Relaxed surfaces of EuHfSc22Te12S24 (Pmm2)

Miller indices refer to the conventional cell with roughly a = 11.8 Å, b = 10.2 Å, c = 12.6 Å. A slab's termination, or an adsorbate's site, needn't be the most stable one. Unless it was free, the lattice is the bulk crystal's, which may come from another functional.

A (010) slab (2 Eu, 2 Hf, 48 S, 44 Sc and 24 Te atoms, net moment 13.7 μB), relaxed in r2SCAN+rVV10 with the first 60 atoms held:
120
Lattice="11.7371 0 0 0 12.5769 0 0 0 33.3428" pbc="T T F"
Te 3.929 6.279 12.707
Te 7.808 6.279 12.707
S 0 10.023 12.75
S 0 2.47 12.857
S 3.914 2.479 12.852
S 7.823 2.479 12.852
Sc 1.953 4.148 12.864
Sc 5.869 4.142 12.851
Sc 9.784 4.148 12.864
Te 0 6.285 12.872
Sc 2.001 8.396 12.888
Sc 5.869 8.443 12.863
Sc 9.736 8.396 12.888
S 3.918 10.118 12.85
S 7.819 10.118 12.85
Te 5.869 0.04 15.41
Te 2.072 0.125 15.41
Te 9.665 0.125 15.41
Sc 0 2.152 15.41
Sc 3.941 2.225 15.41
Sc 7.796 2.225 15.41
S 1.953 3.872 15.41
S 5.869 3.928 15.41
S 9.784 3.872 15.41
S 2.132 8.645 15.41
S 9.605 8.645 15.41
S 5.869 8.743 15.41
Sc 3.935 10.444 15.41
Sc 7.802 10.444 15.41
Eu 0 10.498 15.41
Te 0 6.285 17.948
Sc 2.001 8.396 17.933
Sc 9.736 8.396 17.933
S 0 2.47 17.964
S 3.914 2.479 17.969
S 7.823 2.479 17.969
Sc 1.953 4.148 17.957
Sc 5.869 4.142 17.97
Sc 9.784 4.148 17.957
Sc 5.869 8.443 17.957
S 3.918 10.118 17.97
S 7.819 10.118 17.97
Te 3.929 6.279 18.113
Te 7.808 6.279 18.113
S 0 10.023 18.071
Te 5.869 0.006 20.512
Sc 0 2.169 20.512
Sc 3.915 2.154 20.512
Sc 7.822 2.154 20.512
S 1.953 3.811 20.512
S 5.869 3.799 20.512
S 9.784 3.811 20.512
S 1.963 8.745 20.512
S 9.774 8.745 20.512
S 5.869 8.766 20.512
Hf 0 10.367 20.512
Sc 3.932 10.431 20.512
Sc 7.805 10.431 20.512
Te 1.926 12.542 20.512
Te 9.811 12.542 20.512
Te 0 6.277 7.263
Te 3.917 6.264 7.289
Te 7.82 6.264 7.289
S 0 2.581 7.747
S 3.904 2.574 7.744
S 7.833 2.574 7.744
S 3.909 9.954 7.735
S 7.828 9.954 7.735
S 0 9.96 7.756
Sc 1.954 4.125 7.913
Sc 5.869 4.108 7.903
Sc 9.783 4.125 7.913
Sc 1.982 8.391 7.9
Sc 5.869 8.412 7.91
Sc 9.755 8.391 7.9
Hf 0 10.374 10.243
Sc 0 2.172 10.265
Sc 3.918 2.158 10.261
Sc 7.819 2.158 10.261
S 1.956 3.859 10.332
S 5.869 3.851 10.32
S 9.781 3.859 10.332
S 1.94 8.686 10.323
S 5.869 8.695 10.328
S 9.797 8.686 10.323
Sc 3.93 10.405 10.254
Sc 7.808 10.405 10.254
Te 1.928 12.529 10.304
Te 9.809 12.529 10.304
Te 5.869 12.567 10.299
Te 3.923 6.283 22.905
Te 7.814 6.283 22.905
S 0 2.404 23.032
S 3.908 2.43 23.026
S 7.829 2.43 23.026
Te 0 6.293 23.042
S 0 10.101 23.03
S 3.916 10.177 23.006
S 7.821 10.177 23.006
Sc 1.949 4.147 23.133
Sc 9.788 4.147 23.133
Sc 5.869 4.154 23.124
Sc 5.869 8.446 23.133
Sc 1.985 8.433 23.189
Sc 9.752 8.433 23.189
Sc 3.944 10.482 25.436
Sc 7.793 10.482 25.436
Sc 0 2.135 25.475
Sc 3.919 2.213 25.47
Sc 7.818 2.213 25.47
S 1.931 3.736 25.612
S 9.806 3.736 25.612
S 5.869 3.775 25.622
S 2.216 8.754 25.631
S 9.521 8.754 25.631
S 5.869 8.914 25.604
Eu 0 10.392 25.836
Te 5.869 0.069 25.985
Te 2.074 0.132 26.236
Te 9.663 0.132 26.236

A (010) slab (2 Eu, 2 Hf, 48 S, 44 Sc and 24 Te atoms, net moment 13.7 μB), relaxed in r2SCAN+rVV10 with the first 60 atoms held:
120
Lattice="11.7371 0 0 0 12.5769 0 0 0 33.467" pbc="T T F"
Te 5.869 0.04 12.831
Te 2.072 0.125 12.831
Te 9.665 0.125 12.831
Sc 0 2.152 12.831
Sc 3.941 2.225 12.831
Sc 7.796 2.225 12.831
S 1.953 3.872 12.831
S 5.869 3.928 12.831
S 9.784 3.872 12.831
S 2.132 8.645 12.831
S 9.605 8.645 12.831
S 5.869 8.743 12.831
Sc 3.935 10.444 12.831
Sc 7.802 10.444 12.831
Eu 0 10.498 12.831
S 0 2.47 15.385
S 3.914 2.479 15.39
S 7.823 2.479 15.39
Sc 1.953 4.148 15.378
Sc 5.869 4.142 15.391
Sc 9.784 4.148 15.378
Te 0 6.285 15.369
Sc 2.001 8.396 15.353
Sc 5.869 8.443 15.378
Sc 9.736 8.396 15.353
S 3.918 10.118 15.391
S 7.819 10.118 15.391
Te 3.929 6.279 15.534
Te 7.808 6.279 15.534
S 0 10.023 15.492
Te 5.869 0.006 17.933
Sc 0 2.169 17.933
Sc 3.915 2.154 17.933
Sc 7.822 2.154 17.933
S 1.953 3.811 17.933
S 5.869 3.799 17.933
S 9.784 3.811 17.933
S 1.963 8.745 17.933
S 9.774 8.745 17.933
S 5.869 8.766 17.933
Hf 0 10.367 17.933
Sc 3.932 10.431 17.933
Sc 7.805 10.431 17.933
Te 1.926 12.542 17.933
Te 9.811 12.542 17.933
Te 3.929 6.279 20.331
Te 7.808 6.279 20.331
S 0 10.023 20.373
S 0 2.47 20.48
S 3.914 2.479 20.475
S 7.823 2.479 20.475
Sc 1.953 4.148 20.487
Sc 5.869 4.142 20.474
Sc 9.784 4.148 20.487
Te 0 6.285 20.496
Sc 2.001 8.396 20.512
Sc 5.869 8.443 20.487
Sc 9.736 8.396 20.512
S 3.918 10.118 20.474
S 7.819 10.118 20.474
Te 1.913 12.502 7.215
Te 5.869 12.55 7.226
Te 9.824 12.502 7.215
S 1.941 8.847 7.629
S 9.796 8.847 7.629
S 1.958 3.635 7.698
S 5.869 3.642 7.686
S 9.779 3.635 7.698
S 5.869 8.878 7.688
Hf 0 10.326 7.836
Sc 0 2.119 7.897
Sc 3.92 2.116 7.893
Sc 7.817 2.116 7.893
Sc 3.929 10.417 7.865
Sc 7.808 10.417 7.865
Te 3.92 6.283 10.12
Te 7.818 6.283 10.12
Sc 1.958 4.124 10.228
Sc 5.869 4.132 10.21
Sc 9.779 4.124 10.228
Sc 5.869 8.45 10.229
S 0 10.137 10.172
S 0 2.417 10.308
S 3.921 2.425 10.3
S 7.816 2.425 10.3
Te 0 6.289 10.264
Sc 1.991 8.406 10.259
Sc 9.746 8.406 10.259
S 3.905 10.163 10.279
S 7.832 10.163 10.279
Te 2.072 0.104 22.911
Te 9.665 0.104 22.911
Te 5.869 0.006 23.049
S 1.955 3.898 22.998
S 9.782 3.898 22.998
S 5.869 3.959 22.996
S 2.106 8.579 23.02
S 9.631 8.579 23.02
S 5.869 8.673 23.001
Sc 0 2.135 23.094
Sc 3.946 2.204 23.105
Sc 7.791 2.204 23.105
Sc 3.928 10.402 23.136
Sc 7.81 10.402 23.136
Eu 0 10.475 23.198
Sc 1.948 4.115 25.432
Sc 9.789 4.115 25.432
Sc 5.869 4.161 25.444
Sc 5.869 8.372 25.442
Sc 1.984 8.326 25.469
Sc 9.753 8.326 25.469
S 0 2.545 25.58
S 3.93 2.601 25.599
S 7.807 2.601 25.599
S 3.925 9.926 25.619
S 7.812 9.926 25.619
S 0 9.746 25.877
Te 0 6.184 26.068
Te 3.921 6.243 26.184
Te 7.817 6.243 26.184

A (021) slab (3 Eu, 3 Hf, 72 S, 66 Sc and 36 Te atoms, net moment 20.7 μB), relaxed in r2SCAN+rVV10 with the first 60 atoms held:
180
Lattice="11.7371 0 0 0 27.1442 0 0 0 27.898" pbc="T T F"
S 0 1.329 12.502
S 3.914 1.336 12.511
S 7.823 1.336 12.511
S 2.132 8.011 12.457
S 9.605 8.011 12.457
S 5.869 8.102 12.494
S 0 14.903 12.497
S 3.914 14.914 12.496
S 7.823 14.914 12.496
S 1.963 21.676 12.495
S 5.869 21.695 12.503
S 9.774 21.676 12.495
Sc 1.953 2.886 13.127
Sc 5.869 2.876 13.136
Sc 9.784 2.886 13.127
Sc 3.935 9.678 13.133
Sc 7.802 9.678 13.133
Sc 1.953 16.455 13.134
Sc 5.869 16.455 13.12
Sc 9.784 16.455 13.134
Hf 0 23.179 13.104
Sc 3.932 23.238 13.128
Sc 7.805 23.238 13.128
Eu 0 9.728 13.154
Te 3.929 18.49 13.79
Te 7.808 18.49 13.79
Te 0 4.87 13.922
Te 0 18.433 13.945
Te 1.926 25.195 13.922
Te 5.869 25.233 13.937
Te 9.811 25.195 13.922
Te 5.869 11.692 13.95
Te 2.072 11.771 13.982
Te 9.665 11.771 13.982
Te 3.929 4.803 14.073
Te 7.808 4.803 14.073
Sc 3.915 0.079 14.745
Sc 7.822 0.079 14.745
Sc 2.001 6.832 14.701
Sc 9.736 6.832 14.701
Sc 5.869 6.867 14.742
Sc 0 13.649 14.744
Sc 5.869 20.436 14.748
Sc 0 0.093 14.75
Sc 3.941 13.716 14.771
Sc 7.796 13.716 14.771
Sc 2.001 20.383 14.753
Sc 9.736 20.383 14.753
S 0 21.943 15.237
S 1.953 1.614 15.367
S 5.869 1.603 15.363
S 9.784 1.614 15.367
S 0 8.288 15.441
S 3.918 8.414 15.383
S 7.819 8.414 15.383
S 1.953 15.243 15.39
S 9.784 15.243 15.39
S 5.869 15.295 15.411
S 3.918 21.993 15.366
S 7.819 21.993 15.366
S 1.939 10.227 7.725
S 9.798 10.227 7.725
S 2.242 23.633 7.741
S 9.496 23.633 7.741
S 0 3.457 7.817
S 3.921 3.476 7.823
S 7.816 3.476 7.823
S 5.869 10.232 7.787
S 0 16.984 7.822
S 3.898 16.98 7.809
S 7.839 16.98 7.809
S 5.869 23.763 7.85
Eu 0 25.188 8.142
Hf 0 11.51 8.501
Sc 1.956 4.791 8.596
Sc 5.869 4.812 8.593
Sc 9.781 4.791 8.596
Sc 3.929 11.575 8.564
Sc 7.808 11.575 8.564
Sc 5.869 18.331 8.571
Sc 1.953 18.355 8.58
Sc 9.784 18.355 8.58
Sc 3.953 25.146 8.613
Sc 7.784 25.146 8.613
Te 3.915 6.985 8.855
Te 7.822 6.985 8.855
Te 1.92 13.672 8.93
Te 9.817 13.672 8.93
Te 0 20.502 8.892
Te 5.869 0.189 8.999
Te 5.869 13.684 9.019
Te 2.037 0.18 9.121
Te 9.7 0.18 9.121
Te 0 6.919 9.071
Te 3.931 20.386 9.209
Te 7.806 20.386 9.209
Sc 1.977 22.43 9.902
Sc 9.76 22.43 9.902
Sc 0 2.046 9.959
Sc 3.929 2.107 9.982
Sc 7.808 2.107 9.982
Sc 1.997 8.803 9.978
Sc 5.869 8.848 9.959
Sc 9.74 8.803 9.978
Sc 0 15.647 9.973
Sc 3.908 15.631 9.964
Sc 7.829 15.631 9.964
Sc 5.869 22.422 9.98
S 0 10.409 10.57
S 1.953 3.633 10.729
S 9.784 3.633 10.729
S 5.869 3.677 10.749
S 3.91 10.394 10.687
S 7.827 10.394 10.687
S 1.952 17.144 10.701
S 5.869 17.12 10.683
S 9.785 17.144 10.701
S 0 23.894 10.67
S 3.912 23.953 10.737
S 7.825 23.953 10.737
S 1.944 6.124 17.165
S 5.869 6.142 17.167
S 9.793 6.124 17.165
S 0 12.917 17.153
S 3.934 12.94 17.171
S 7.803 12.94 17.171
S 2.097 19.653 17.151
S 5.869 19.712 17.162
S 9.64 19.653 17.151
S 0 26.462 17.164
S 3.904 26.507 17.162
S 7.833 26.507 17.162
Sc 1.944 0.875 17.898
Sc 5.869 0.887 17.89
Sc 9.793 0.875 17.898
Hf 0 7.625 17.89
Sc 3.931 7.666 17.898
Sc 7.807 7.666 17.898
Sc 1.959 14.468 17.902
Sc 5.869 14.489 17.937
Sc 9.778 14.468 17.902
Sc 3.926 21.252 17.948
Sc 7.811 21.252 17.948
Eu 0 21.364 18.015
Te 5.869 23.314 18.612
Te 0 16.403 18.667
Te 0 2.851 18.828
Te 3.915 2.858 18.767
Te 7.822 2.858 18.767
Te 1.928 9.579 18.784
Te 9.809 9.579 18.784
Te 5.869 9.584 18.892
Te 3.913 16.323 19.006
Te 7.824 16.323 19.006
Sc 1.984 4.926 19.292
Sc 9.753 4.926 19.292
Sc 5.869 4.952 19.292
Sc 3.926 11.746 19.277
Sc 7.811 11.746 19.277
Sc 0 11.753 19.271
Sc 1.976 18.488 19.304
Sc 5.869 18.509 19.286
Sc 9.762 18.488 19.304
Te 2.093 23.224 19.262
Te 9.644 23.224 19.262
Sc 0 25.319 19.348
Sc 3.928 25.38 19.339
Sc 7.809 25.38 19.339
S 0 6.32 20.036
S 3.908 6.305 20.06
S 7.829 6.305 20.06
S 1.959 13.05 20.058
S 9.778 13.05 20.058
S 5.869 13.057 20.079
S 3.941 19.859 20.073
S 7.796 19.859 20.073
S 1.94 26.748 20.058
S 9.797 26.748 20.058
S 5.869 26.759 20.088
S 0 19.621 20.238

A (101) slab (2 Eu, 2 Hf, 48 S, 44 Sc and 24 Te atoms, net moment 13.9 μB), relaxed in r2SCAN+rVV10 with the first 40 atoms held:
120
Lattice="10.2025 0 0 0 17.2029 0 0 0 30.3363" pbc="T T F"
S 2.56 7.132 13.511
S 7.643 7.132 13.511
S 0 15.704 13.542
S 5.101 15.75 13.501
Sc 0 6.883 13.721
Sc 5.101 6.895 13.714
Sc 2.522 9.7 13.737
Sc 7.68 9.7 13.737
Sc 2.546 15.503 13.73
Sc 7.656 15.503 13.73
Sc 5.101 1.097 13.804
Te 0 3.975 13.79
Te 5.101 3.999 13.767
S 0 9.428 13.812
Te 2.538 12.608 13.761
Te 7.664 12.608 13.761
Sc 0 1.062 13.871
S 2.559 0.858 14.025
S 7.644 0.858 14.025
S 5.101 9.47 14.004
S 2.661 9.875 16.311
S 7.542 9.875 16.311
S 0 1.132 16.443
S 5.101 1.227 16.355
Hf 5.101 9.624 16.545
Sc 2.559 0.976 16.589
Sc 7.643 0.976 16.589
Te 0 6.503 16.624
Te 5.101 6.719 16.622
Eu 0 9.528 16.635
Te 2.703 15.293 16.629
Te 7.499 15.293 16.629
Sc 0 3.693 16.69
Sc 5.101 3.762 16.66
Sc 2.522 12.43 16.663
Sc 7.68 12.43 16.663
S 2.559 3.525 16.883
S 7.644 3.525 16.883
S 5.101 12.148 16.874
S 0 12.337 16.929
S 2.832 2.081 7.302
S 7.37 2.081 7.302
S 5.101 10.557 7.543
S 0 10.415 7.634
Eu 0 1.413 7.825
Te 2.605 7.239 7.982
Te 7.597 7.239 7.982
Te 0 15.545 7.971
Te 5.101 15.93 7.98
Hf 5.101 1.621 8.145
Sc 2.567 10.119 8.132
Sc 7.635 10.119 8.132
S 0 4.223 8.33
Sc 2.55 4.416 8.267
Sc 7.652 4.416 8.267
S 2.561 12.694 8.342
S 7.642 12.694 8.342
Sc 0 12.794 8.349
Sc 5.101 12.931 8.252
S 5.101 4.213 8.414
S 5.101 13.068 10.73
S 2.55 4.443 10.751
S 7.652 4.443 10.751
S 0 12.98 10.826
Te 5.101 1.358 10.897
Sc 0 4.192 10.903
Sc 5.101 4.304 10.941
Sc 2.535 7.035 10.893
Sc 7.667 7.035 10.893
Te 2.777 9.93 10.895
Te 7.425 9.93 10.895
Sc 2.551 12.856 10.918
Sc 7.652 12.856 10.918
Sc 0 15.622 10.863
Sc 5.101 15.635 10.891
Te 0 1.293 10.959
S 0 6.771 11.158
S 5.101 6.81 11.173
S 2.556 15.393 11.165
S 7.647 15.393 11.165
S 5.101 3.88 19.215
S 2.559 12.483 19.229
S 7.644 12.483 19.229
S 0 3.855 19.258
Te 5.101 9.338 19.431
Te 2.634 0.732 19.472
Te 7.569 0.732 19.472
Sc 2.546 3.629 19.522
Sc 7.656 3.629 19.522
Sc 0 6.417 19.488
Sc 5.101 6.395 19.499
Sc 5.101 12.25 19.541
Sc 0 12.255 19.537
Sc 2.552 15.018 19.494
Sc 7.651 15.018 19.494
S 2.552 6.227 19.647
S 7.65 6.227 19.647
S 0 14.858 19.646
Te 0 9.343 19.657
S 5.101 14.826 19.665
S 5.101 6.544 22.048
Sc 2.546 6.329 22.133
Sc 7.656 6.329 22.133
S 0 6.545 22.095
Sc 0 14.942 22.13
Sc 5.101 14.939 22.142
S 2.552 15.156 22.066
S 7.65 15.156 22.066
Sc 2.553 0.547 22.249
Sc 7.65 0.547 22.249
Sc 5.101 9.135 22.254
Te 2.568 3.441 22.411
Te 7.634 3.441 22.411
Sc 0 9.143 22.379
Te 5.101 12.029 22.408
Te 0 12.07 22.452
S 0 0.147 22.777
S 5.101 0.133 22.802
S 2.581 8.719 22.843
S 7.622 8.719 22.843
